Relaxed point defects in Pb2Se5 (P1)

Each is one defect in a periodic cell, named by the atoms that it adds and removes. Nearby atoms may have rearranged, and its site needn't be the most stable one. Unless it was free, the lattice is the bulk crystal's, which may come from another functional.

One interstitial Ni atom (NiPb14Se35, charge +3, atomic moments summing to 1 μB), loosely relaxed in r2SCAN+rVV10:
50
Lattice="-6.3061 6.6942 -6.3351 -8.6242 -4.8707 -6.2718 -11.4641 -0.3724 5.9264" pbc="T T T"
Se -15.089 1.193 -9.611
Se -17.439 1.499 -9.443
Se -11.98 1.68 -9.036
Se -17.155 -1.351 -7.13
Se -7.964 4.165 -7.096
Se -11.73 -1.521 -7.039
Ni -11.897 2.731 -6.894
Se -8.617 -1.665 -6.55
Pb -15.705 1.194 -6.561
Pb -21.091 1.324 -6.621
Se -14.043 -1.364 -6.53
Se -10.248 4.408 -6.468
Pb -9.896 0.859 -6.337
Se -18.314 2.553 -5.059
Se -11.417 -3.562 -5
Se -7.542 2.228 -4.984
Se -12.989 2.441 -4.851
Pb -20.78 3.898 -3.915
Pb -19.247 -1.992 -3.757
Pb -8.518 -2.4 -3.569
Pb -13.86 -2.285 -3.606
Se -21.19 0.736 -3.562
Pb -15.624 3.698 -3.631
Se -11.93 6.157 -3.578
Se -15.797 0.505 -3.533
Pb -9.887 3.515 -3.548
Se -10.336 0.338 -3.394
Pb -4.445 3.326 -3.422
Se -4.962 0.339 -3.336
Se -12.653 0.646 -3.274
Se -18.109 0.913 -3.232
Se -7.3 0.614 -3.123
Se -17.75 -2.08 -0.981
Se -12.322 -2.093 -0.988
Se -7.034 -2.114 -0.979
Se -13.929 3.704 -1.013
Se -14.641 -2.076 -0.471
Se -16.254 3.717 -0.52
Pb -16.12 0.507 -0.423
Se -10.862 3.6 -0.395
Pb -17.804 6.246 -0.429
Se -9.298 -2.312 -0.283
Pb -10.763 0.34 -0.228
Pb -5.425 0.4 -0.197
Se -13.553 1.663 1.11
Se -17.417 -3.816 1.151
Se -8.147 1.552 1.306
Se -10.988 -0.253 2.775
Se -13.32 0.022 2.966
Se -7.908 -0.122 3.12
